Relaxed structures: Y2VIr3

One point defect at a time was put into Y2VIr3: Ir-on-V antisite; Y vacancy; Y-on-Ir antisite. The perfect cell has 24 atoms. Its lattice was held, and the atoms relaxed.

A neutral Ir-on-V antisite in Y2VIr3 (R-3m), 24-atom cell, relaxed in r2SCAN (doubtful: the result may have an error that comes from the set-up or the analysis):
{"group": "R-3m", "cell": {"a": 11.123, "c": 11.909}, "sites": [["Ir", "3a", 0, 0, 0], ["Ir", "18g", 0, 0.2498, 0.5], ["Ir", "18h", 0.0825, 0.165, 0.1762], ["V", "9e", 0, 0.5, 0], ["Y", "6c", 0, 0, 0.3763], ["Y", "18h", 0.005, 0.5025, 0.6279]]}

A neutral Ir-on-V antisite in Y2VIr3 (R-3m), 24-atom cell, relaxed in PBEsol (doubtful: the result may have an error that comes from the set-up or the analysis):
{"group": "R-3m", "cell": {"a": 10.994, "c": 11.923}, "sites": [["Ir", "3a", 0, 0, 0], ["Ir", "18g", 0, 0.2497, 0.5], ["Ir", "18h", 0.0826, 0.1652, 0.1756], ["V", "9e", 0, 0.5, 0], ["Y", "6c", 0, 0, 0.3768], ["Y", "18h", 0.0049, 0.5025, 0.627]]}

A neutral Ir-on-V antisite in Y2VIr3 (R-3m), 24-atom cell, relaxed in r2SCAN+SOC (doubtful: the result may have an error that comes from the set-up or the analysis):
{"group": "R-3m", "cell": {"a": 11.097, "c": 11.96}, "sites": [["Ir", "3a", 0, 0, 0], ["Ir", "18g", 0, 0.2499, 0.5], ["Ir", "18h", 0.0825, 0.1651, 0.1757], ["V", "9e", 0, 0.5, 0], ["Y", "6c", 0, 0, 0.3765], ["Y", "18h", 0.0047, 0.5023, 0.6277]]}

A neutral Y vacancy in Y2VIr3 (R-3m), 24-atom cell, relaxed in r2SCAN:
{"group": "R3m", "cell": {"a": 11.123, "c": 11.909}, "sites": [["Ir", "9b", 0.0816, 0.1632, 0.166], ["Ir", "9b", 0.1632, 0.0816, 0.8297], ["Ir", "18c", 0.0011, 0.257, 0.5049], ["V", "3a", 0, 0, 0.9964], ["V", "9b", 0.0001, 0.5001, 0.0025], ["Y", "3a", 0, 0, 0.5753], ["Y", "9b", 0.0031, 0.5015, 0.3748], ["Y", "9b", 0.1755, 0.3509, 0.9686]]}

A neutral Y vacancy in Y2VIr3 (R-3m), 24-atom cell, relaxed in PBEsol:
{"group": "R3m", "cell": {"a": 10.994, "c": 11.923}, "sites": [["Ir", "9b", 0.0817, 0.1634, 0.1662], ["Ir", "9b", 0.1636, 0.0818, 0.83], ["Ir", "18c", 0.001, 0.256, 0.5043], ["V", "3a", 0, 0, 0.9961], ["V", "9b", 0.0006, 0.5003, 0.002], ["Y", "3a", 0, 0, 0.5821], ["Y", "9b", 0.0027, 0.5013, 0.3753], ["Y", "9b", 0.175, 0.35, 0.9671]]}

A neutral Y vacancy in Y2VIr3 (R-3m), 24-atom cell, relaxed in r2SCAN+SOC:
{"group": "R3m", "cell": {"a": 11.097, "c": 11.96}, "sites": [["Ir", "9b", 0.0816, 0.1631, 0.1664], ["Ir", "9b", 0.1632, 0.0816, 0.8299], ["Ir", "18c", 0.0011, 0.257, 0.5046], ["V", "3a", 0, 0, 0.9966], ["V", "9b", 0.0007, 0.5004, 0.0023], ["Y", "3a", 0, 0, 0.5767], ["Y", "9b", 0.0032, 0.5016, 0.375], ["Y", "9b", 0.1751, 0.3503, 0.968]]}

A neutral Y-on-Ir antisite in Y2VIr3 (R-3m), 24-atom cell, relaxed in r2SCAN:
{"group": "C2/m", "cell": {"a": 10.211, "b": 11.123, "c": 7.55, "beta": 97.24}, "sites": [["Ir", "2b", 0, 0.5, 0], ["Ir", "4f", 0.25, 0.25, 0.5], ["Ir", "8j", 0.125, 0.128, 0.7489], ["Ir", "8j", 0.1263, 0.375, 0.7489], ["V", "4h", 0, 0.2531, 0.5], ["V", "4i", 0.2369, 0.5, 0.0055], ["Y", "2a", 0, 0, 0], ["Y", "4i", 0.119, 0.5, 0.3759], ["Y", "4i", 0.1274, 0, 0.3912], ["Y", "8j", 0.129, 0.2576, 0.1314]]}

A neutral Y-on-Ir antisite in Y2VIr3 (R-3m), 24-atom cell, relaxed in PBEsol:
{"group": "C2/m", "cell": {"a": 10.172, "b": 10.994, "c": 7.489, "beta": 96.56}, "sites": [["Ir", "2b", 0, 0.5, 0], ["Ir", "4f", 0.25, 0.25, 0.5], ["Ir", "8j", 0.1259, 0.3751, 0.7491], ["Ir", "8j", 0.1259, 0.1277, 0.748], ["V", "4h", 0, 0.2532, 0.5], ["V", "4i", 0.2378, 0.5, 0.0065], ["Y", "2a", 0, 0, 0], ["Y", "4i", 0.1204, 0.5, 0.3772], ["Y", "4i", 0.1275, 0, 0.3898], ["Y", "8j", 0.1282, 0.2573, 0.1304]]}

A neutral Y-on-Ir antisite in Y2VIr3 (R-3m), 24-atom cell, relaxed in r2SCAN+SOC:
{"group": "C2/m", "cell": {"a": 10.228, "b": 11.097, "c": 7.546, "beta": 96.89}, "sites": [["Ir", "2b", 0, 0.5, 0], ["Ir", "4f", 0.25, 0.25, 0.5], ["Ir", "8j", 0.1253, 0.128, 0.7484], ["Ir", "8j", 0.1264, 0.375, 0.7488], ["V", "4h", 0, 0.2529, 0.5], ["V", "4i", 0.2368, 0.5, 0.0054], ["Y", "2a", 0, 0, 0], ["Y", "4i", 0.1194, 0.5, 0.3759], ["Y", "4i", 0.1276, 0, 0.391], ["Y", "8j", 0.1288, 0.2577, 0.1307]]}
